Relaxed structures: Fm-3m Al(110) on P21/c GeS2(001)

20 cells of Al(110) on 2 of GeS2(001), with [1-10] along [100]; the film is strained by +1.3% and −4.5% in the plane and +1.4% along its normal. The learned potential PET-MAD placed the film on the substrate, for up to three pairs of terminations. DFT then relaxed up to 6 Å on each side of the interface, with the rest of the substrate held and the rest of the film rigid, and the same atoms of each slab alone.

The interface (Al180Ge64S128), relaxed in r2SCAN+rVV10:
372
Lattice="13.4335 0 0 0 16.1174 0 0 0 48" pbc="T T F"
S 4.19 5.237 6.95
S 10.907 5.237 6.95
S 0.811 5.28 6.957
S 7.528 5.28 6.957
S 2.165 1.76 7.104
S 8.882 1.76 7.104
S 5.541 8.606 7.232
S 12.258 8.606 7.232
S 1.497 14.319 7.308
S 8.213 14.319 7.308
S 4.841 12.149 7.384
S 11.557 12.149 7.384
S 4.791 15.656 8.223
S 11.508 15.656 8.223
S 1.433 10.85 8.294
S 8.15 10.85 8.294
Ge 2.595 16.022 8.257
Ge 9.312 16.022 8.257
Ge 5.853 4.895 8.373
Ge 12.57 4.895 8.373
Ge 2.499 5.55 8.356
Ge 9.216 5.55 8.356
Ge 5.955 10.474 8.363
Ge 12.672 10.474 8.363
Ge 1.462 12.935 9.041
Ge 8.179 12.935 9.041
Ge 1.343 2.411 9.08
Ge 8.06 2.411 9.08
S 5.87 2.808 9.136
S 12.587 2.808 9.136
Ge 4.803 13.602 9.059
Ge 11.52 13.602 9.059
Ge 4.719 7.967 9.212
Ge 11.436 7.967 9.212
S 2.524 7.586 9.254
S 9.241 7.586 9.254
S 2.47 4.095 10.02
S 9.186 4.095 10.02
S 5.807 6.244 10.136
S 12.524 6.244 10.136
S 1.758 0.553 10.229
S 8.475 0.553 10.229
S 5.147 9.828 10.349
S 11.864 9.828 10.349
S 6.496 13.305 10.449
S 13.213 13.305 10.449
S 3.112 13.293 10.466
S 9.829 13.293 10.466
S 4.127 2.712 12.743
S 10.844 2.712 12.743
S 0.726 2.716 12.762
S 7.443 2.716 12.762
S 2.064 6.241 12.837
S 8.78 6.241 12.837
S 1.42 9.818 13.035
S 8.137 9.818 13.035
S 5.468 15.525 13.019
S 12.185 15.525 13.019
S 4.747 11.985 13.194
S 11.464 11.985 13.194
S 4.699 8.467 13.925
S 11.415 8.467 13.925
Ge 2.501 8.097 13.978
Ge 9.218 8.097 13.978
Ge 2.426 2.441 14.148
Ge 9.143 2.441 14.148
S 1.357 13.26 14.078
S 8.074 13.26 14.078
Ge 5.768 3.103 14.18
Ge 12.485 3.103 14.18
Ge 5.881 13.653 14.156
Ge 12.598 13.653 14.156
Ge 1.264 5.595 14.823
Ge 7.98 5.595 14.823
Ge 4.718 10.5 14.831
Ge 11.435 10.5 14.831
Ge 1.376 11.161 14.8
Ge 8.093 11.161 14.8
S 5.787 5.201 14.901
S 12.504 5.201 14.901
Ge 4.643 0.039 15.001
Ge 11.36 0.039 15.001
S 2.446 0.409 15.054
S 9.162 0.409 15.054
S 2.397 3.926 15.785
S 9.114 3.926 15.785
S 5.724 1.759 15.944
S 12.441 1.759 15.944
S 1.676 7.466 15.96
S 8.393 7.466 15.96
S 5.081 14.3 16.143
S 11.797 14.3 16.143
S 3.017 10.771 16.236
S 6.418 10.775 16.217
S 9.733 10.771 16.236
S 13.135 10.775 16.217
S 0.641 5.343 18.492
S 4.042 5.347 18.473
S 7.358 5.343 18.492
S 10.759 5.347 18.473
S 1.978 1.818 18.566
S 8.695 1.818 18.566
S 5.383 8.651 18.749
S 12.1 8.651 18.749
S 1.335 14.358 18.765
S 8.052 14.358 18.765
S 4.662 12.191 18.924
S 11.379 12.191 18.924
S 4.613 15.709 19.655
S 11.33 15.709 19.655
Ge 2.416 16.079 19.708
Ge 9.133 16.079 19.708
S 1.271 10.916 19.808
S 7.988 10.916 19.808
Ge 5.683 4.956 19.909
Ge 12.399 4.956 19.909
Ge 2.341 5.618 19.878
Ge 9.057 5.618 19.878
Ge 5.795 10.523 19.886
Ge 12.512 10.523 19.886
Ge 1.291 13.015 20.529
Ge 8.007 13.015 20.529
Ge 1.178 2.464 20.552
Ge 7.895 2.464 20.552
S 5.702 2.857 20.631
S 12.419 2.857 20.631
Ge 4.633 13.676 20.561
Ge 11.349 13.676 20.561
Ge 4.558 8.02 20.731
Ge 11.274 8.02 20.731
S 2.36 7.65 20.784
S 9.077 7.65 20.784
S 2.312 4.132 21.515
S 9.028 4.132 21.515
S 1.59 0.592 21.69
S 8.307 0.592 21.69
S 5.638 6.3 21.674
S 12.355 6.3 21.674
S 4.995 9.876 21.872
S 11.712 9.876 21.872
S 6.332 13.402 21.947
S 13.049 13.402 21.947
S 2.931 13.405 21.966
S 9.648 13.405 21.966
S 1.801 10.049 23.847
S 10.63 2.693 24.028
S 1.655 6.271 24.04
S 0.526 2.975 24.246
S 7.137 2.965 24.169
S 8.48 6.243 24.161
S 8.13 9.871 24.306
S 11.954 15.501 24.326
S 3.865 3.069 24.406
S 4.75 11.862 24.622
S 11.462 8.363 24.692
Ge 2.28 8.205 24.933
S 11.434 11.866 24.86
Ge 9.364 8.129 25.033
S 4.495 8.198 25.238
S 4.932 15.368 25.244
Ge 8.897 2.488 25.402
S 1.284 13.357 25.413
Ge 12.173 3.222 25.533
Ge 12.522 13.654 25.504
Ge 2.144 2.754 25.77
Ge 5.595 3.243 25.766
Ge 1.017 11.092 25.761
S 7.875 13.236 25.783
Ge 0.741 5.877 26.039
Ge 5.641 13.411 25.965
Ge 4.581 10.241 26.106
Ge 11.02 0.107 26.203
Ge 7.913 5.701 26.231
Ge 8.069 11.058 26.175
S 8.81 0.452 26.258
S 12.033 5.315 26.278
Ge 12.068 10.123 26.391
S 5.778 5.297 26.693
S 2.047 0.865 26.846
S 1.081 7.896 26.922
S 9.133 3.977 27.091
S 8.629 7.571 27.207
Ge 4.18 0.065 27.276
S 12.056 1.834 27.283
S 1.971 4.418 27.336
S 2.828 10.565 27.435
S 5.731 1.873 27.498
S 6.386 10.139 27.461
S 11.425 14.447 27.473
S 9.662 10.652 27.639
S 5.12 13.204 28.177
S 13.093 11.974 28.309
Al 3.649 11.64 29.506
Al 6.374 11.615 29.49
Al 6.345 3.433 29.737
Al 9.053 3.512 29.713
Al 11.783 3.498 29.744
Al 1.048 3.558 29.678
Al 9.083 7.533 29.688
Al 1.051 7.572 29.692
Al 9.034 11.54 29.715
Al 11.816 15.509 29.703
Al 3.725 7.565 29.807
Al 6.373 7.56 29.824
Al 11.787 7.573 29.784
Al 1.064 15.589 29.828
Al 3.765 15.591 29.797
Al 9.092 15.612 29.798
Al 3.711 3.507 29.9
Al 6.448 15.619 29.891
Al 1.088 11.596 29.971
Al 11.666 11.569 29.971
Al 5.029 9.729 30.999
Al 2.37 1.503 31.128
Al 10.448 1.497 31.078
Al 13.126 1.501 31.098
Al 2.363 5.546 31.122
Al 5.062 5.529 31.144
Al 7.736 5.519 31.061
Al 10.419 5.528 31.057
Al 13.125 5.537 31.083
Al 10.39 9.525 31.145
Al 7.706 9.565 31.122
Al 7.733 13.544 31.134
Al 5.06 1.488 31.212
Al 7.762 1.53 31.157
Al 13.111 9.532 31.216
Al 2.37 9.555 31.151
Al 2.404 13.601 31.152
Al 5.062 13.59 31.238
Al 10.403 13.601 31.154
Al 13.12 13.648 31.281
Al 1.017 3.523 32.58
Al 3.705 3.53 32.641
Al 6.403 3.544 32.609
Al 9.083 3.54 32.578
Al 11.769 3.536 32.569
Al 1.031 7.532 32.58
Al 9.066 7.519 32.574
Al 11.756 7.522 32.585
Al 3.723 7.564 32.584
Al 6.388 7.559 32.594
Al 3.694 11.579 32.609
Al 6.39 11.576 32.602
Al 9.07 11.578 32.605
Al 1.041 15.635 32.623
Al 9.084 15.625 32.596
Al 11.762 15.659 32.608
Al 1.02 11.594 32.678
Al 11.768 11.583 32.679
Al 3.716 15.622 32.65
Al 6.416 15.619 32.65
Al 2.361 1.52 34.003
Al 5.059 1.525 34.023
Al 7.75 1.521 33.998
Al 10.427 1.528 33.987
Al 13.111 1.53 33.998
Al 2.366 5.548 33.991
Al 7.735 5.55 33.989
Al 10.424 5.537 33.986
Al 13.103 5.537 33.977
Al 5.051 5.556 34
Al 10.414 9.546 33.996
Al 13.104 9.548 34.004
Al 2.366 9.554 34
Al 5.047 9.56 33.977
Al 7.737 9.561 33.987
Al 2.362 13.61 34.021
Al 5.059 13.594 34.029
Al 7.738 13.604 34.002
Al 10.42 13.624 34.001
Al 13.111 13.622 34.035
Al 1.018 3.53 35.476
Al 3.705 3.53 35.476
Al 6.392 3.53 35.476
Al 9.078 3.53 35.476
Al 11.765 3.53 35.476
Al 1.018 7.559 35.476
Al 3.705 7.559 35.476
Al 6.392 7.559 35.476
Al 9.078 7.559 35.476
Al 11.765 7.559 35.476
Al 1.018 11.589 35.476
Al 3.705 11.589 35.476
Al 6.392 11.589 35.476
Al 9.078 11.589 35.476
Al 11.765 11.589 35.476
Al 1.018 15.618 35.476
Al 3.705 15.618 35.476
Al 6.392 15.618 35.476
Al 9.078 15.618 35.476
Al 11.765 15.618 35.476
Al 2.361 1.514 36.932
Al 5.048 1.514 36.932
Al 7.734 1.514 36.932
Al 10.421 1.514 36.932
Al 13.108 1.514 36.932
Al 2.361 5.544 36.932
Al 5.048 5.544 36.932
Al 7.734 5.544 36.932
Al 10.421 5.544 36.932
Al 13.108 5.544 36.932
Al 2.361 9.573 36.932
Al 5.048 9.573 36.932
Al 7.734 9.573 36.932
Al 10.421 9.573 36.932
Al 13.108 9.573 36.932
Al 2.361 13.602 36.932
Al 5.048 13.602 36.932
Al 7.734 13.602 36.932
Al 10.421 13.602 36.932
Al 13.108 13.602 36.932
Al 1.018 3.531 38.313
Al 3.705 3.531 38.313
Al 6.392 3.531 38.313
Al 9.079 3.531 38.313
Al 11.765 3.531 38.313
Al 1.018 7.56 38.313
Al 3.705 7.56 38.313
Al 6.392 7.56 38.313
Al 9.079 7.56 38.313
Al 11.765 7.56 38.313
Al 1.018 11.589 38.313
Al 3.705 11.589 38.313
Al 6.392 11.589 38.313
Al 9.079 11.589 38.313
Al 11.765 11.589 38.313
Al 1.018 15.619 38.313
Al 3.705 15.619 38.313
Al 6.392 15.619 38.313
Al 9.079 15.619 38.313
Al 11.765 15.619 38.313
Al 2.36 1.516 39.787
Al 5.047 1.516 39.787
Al 7.734 1.516 39.787
Al 10.42 1.516 39.787
Al 13.107 1.516 39.787
Al 2.36 5.545 39.787
Al 5.047 5.545 39.787
Al 7.734 5.545 39.787
Al 10.42 5.545 39.787
Al 13.107 5.545 39.787
Al 2.36 9.574 39.787
Al 5.047 9.574 39.787
Al 7.734 9.574 39.787
Al 10.42 9.574 39.787
Al 13.107 9.574 39.787
Al 2.36 13.604 39.787
Al 5.047 13.604 39.787
Al 7.734 13.604 39.787
Al 10.42 13.604 39.787
Al 13.107 13.604 39.787
Al 1.016 3.532 41.138
Al 3.702 3.532 41.138
Al 6.389 3.532 41.138
Al 9.076 3.532 41.138
Al 11.762 3.532 41.138
Al 1.016 7.561 41.138
Al 3.702 7.561 41.138
Al 6.389 7.561 41.138
Al 9.076 7.561 41.138
Al 11.762 7.561 41.138
Al 1.016 11.591 41.138
Al 3.702 11.591 41.138
Al 6.389 11.591 41.138
Al 9.076 11.591 41.138
Al 11.762 11.591 41.138
Al 1.016 15.62 41.138
Al 3.702 15.62 41.138
Al 6.389 15.62 41.138
Al 9.076 15.62 41.138
Al 11.762 15.62 41.138

The strained slab of Fm-3m Al(110) alone (Al180), relaxed in r2SCAN+rVV10:
180
Lattice="13.4335 0 0 0 16.1174 0 0 0 25.6" pbc="T T F"
Al 1.031 3.532 7.159
Al 3.718 3.532 7.159
Al 6.405 3.532 7.159
Al 9.091 3.532 7.159
Al 11.778 3.532 7.159
Al 1.031 7.561 7.159
Al 3.718 7.561 7.159
Al 6.405 7.561 7.159
Al 9.091 7.561 7.159
Al 11.778 7.561 7.159
Al 1.032 11.59 7.159
Al 3.718 11.59 7.159
Al 6.405 11.59 7.159
Al 9.091 11.59 7.159
Al 11.778 11.59 7.159
Al 1.032 15.62 7.159
Al 3.718 15.62 7.159
Al 6.405 15.62 7.159
Al 9.091 15.62 7.159
Al 11.778 15.62 7.159
Al 2.375 1.517 8.498
Al 5.062 1.517 8.498
Al 7.748 1.517 8.498
Al 10.435 1.517 8.498
Al 13.122 1.517 8.498
Al 2.375 5.547 8.498
Al 5.062 5.547 8.498
Al 7.748 5.547 8.498
Al 10.435 5.547 8.498
Al 13.122 5.547 8.498
Al 2.375 9.576 8.498
Al 5.062 9.576 8.498
Al 7.748 9.576 8.498
Al 10.435 9.576 8.498
Al 13.122 9.576 8.498
Al 2.375 13.605 8.498
Al 5.062 13.605 8.498
Al 7.748 13.605 8.498
Al 10.435 13.605 8.498
Al 13.122 13.605 8.498
Al 1.032 3.532 9.947
Al 3.718 3.532 9.947
Al 6.405 3.532 9.947
Al 9.092 3.532 9.947
Al 11.778 3.532 9.947
Al 1.032 7.561 9.947
Al 3.718 7.561 9.947
Al 6.405 7.561 9.947
Al 9.092 7.561 9.947
Al 11.778 7.561 9.947
Al 1.032 11.591 9.947
Al 3.718 11.591 9.947
Al 6.405 11.591 9.947
Al 9.092 11.591 9.947
Al 11.778 11.591 9.947
Al 1.032 15.62 9.947
Al 3.718 15.62 9.947
Al 6.405 15.62 9.947
Al 9.092 15.62 9.947
Al 11.778 15.62 9.947
Al 2.375 1.517 11.328
Al 5.062 1.517 11.328
Al 7.748 1.517 11.328
Al 10.435 1.517 11.328
Al 13.122 1.517 11.328
Al 2.375 5.546 11.328
Al 5.062 5.546 11.328
Al 7.748 5.546 11.328
Al 10.435 5.546 11.328
Al 13.122 5.547 11.328
Al 2.375 9.576 11.328
Al 5.062 9.576 11.328
Al 7.748 9.576 11.328
Al 10.435 9.576 11.328
Al 13.122 9.576 11.328
Al 2.375 13.605 11.328
Al 5.062 13.605 11.328
Al 7.748 13.605 11.328
Al 10.435 13.605 11.328
Al 13.122 13.605 11.328
Al 1.031 3.532 12.796
Al 3.718 3.532 12.796
Al 6.405 3.532 12.796
Al 9.091 3.532 12.796
Al 11.778 3.532 12.796
Al 1.031 7.561 12.796
Al 3.718 7.561 12.796
Al 6.405 7.561 12.796
Al 9.091 7.561 12.796
Al 11.778 7.561 12.796
Al 1.031 11.591 12.796
Al 3.718 11.591 12.796
Al 6.405 11.591 12.796
Al 9.091 11.591 12.796
Al 11.778 11.591 12.796
Al 1.031 15.62 12.796
Al 3.718 15.62 12.796
Al 6.405 15.62 12.796
Al 9.091 15.62 12.796
Al 11.778 15.62 12.796
Al 2.374 1.517 14.252
Al 5.061 1.517 14.252
Al 7.748 1.517 14.252
Al 10.434 1.517 14.252
Al 13.121 1.517 14.252
Al 2.374 5.546 14.252
Al 5.061 5.546 14.252
Al 7.748 5.546 14.252
Al 10.434 5.546 14.252
Al 13.121 5.546 14.252
Al 2.374 9.575 14.252
Al 5.061 9.575 14.252
Al 7.748 9.575 14.252
Al 10.434 9.575 14.252
Al 13.121 9.575 14.252
Al 2.374 13.605 14.252
Al 5.061 13.605 14.252
Al 7.748 13.605 14.252
Al 10.434 13.605 14.252
Al 13.121 13.605 14.252
Al 1.032 3.533 15.633
Al 3.718 3.533 15.633
Al 6.405 3.533 15.633
Al 9.092 3.533 15.633
Al 11.778 3.533 15.633
Al 1.032 7.562 15.633
Al 3.718 7.562 15.633
Al 6.405 7.562 15.633
Al 9.092 7.562 15.633
Al 11.778 7.562 15.633
Al 1.032 11.591 15.633
Al 3.718 11.591 15.633
Al 6.405 11.591 15.633
Al 9.092 11.591 15.633
Al 11.778 11.591 15.633
Al 1.032 15.621 15.633
Al 3.718 15.621 15.633
Al 6.405 15.621 15.633
Al 9.092 15.621 15.633
Al 11.778 15.621 15.633
Al 2.373 1.518 17.107
Al 5.06 1.518 17.107
Al 7.747 1.518 17.107
Al 10.434 1.518 17.107
Al 13.12 1.518 17.107
Al 2.373 5.547 17.107
Al 5.06 5.547 17.107
Al 7.747 5.547 17.107
Al 10.434 5.547 17.107
Al 13.12 5.547 17.107
Al 2.373 9.576 17.107
Al 5.06 9.576 17.107
Al 7.747 9.576 17.107
Al 10.434 9.576 17.107
Al 13.12 9.576 17.107
Al 2.373 13.606 17.107
Al 5.06 13.606 17.107
Al 7.747 13.606 17.107
Al 10.434 13.606 17.107
Al 13.12 13.606 17.107
Al 1.029 3.534 18.458
Al 3.715 3.534 18.458
Al 6.402 3.534 18.458
Al 9.089 3.534 18.458
Al 11.775 3.534 18.458
Al 1.029 7.564 18.458
Al 3.715 7.564 18.458
Al 6.402 7.564 18.458
Al 9.089 7.564 18.458
Al 11.775 7.564 18.458
Al 1.029 11.593 18.458
Al 3.715 11.593 18.458
Al 6.402 11.593 18.458
Al 9.089 11.593 18.458
Al 11.775 11.593 18.458
Al 1.029 15.622 18.458
Al 3.715 15.622 18.458
Al 6.402 15.622 18.458
Al 9.089 15.622 18.458
Al 11.775 15.622 18.458
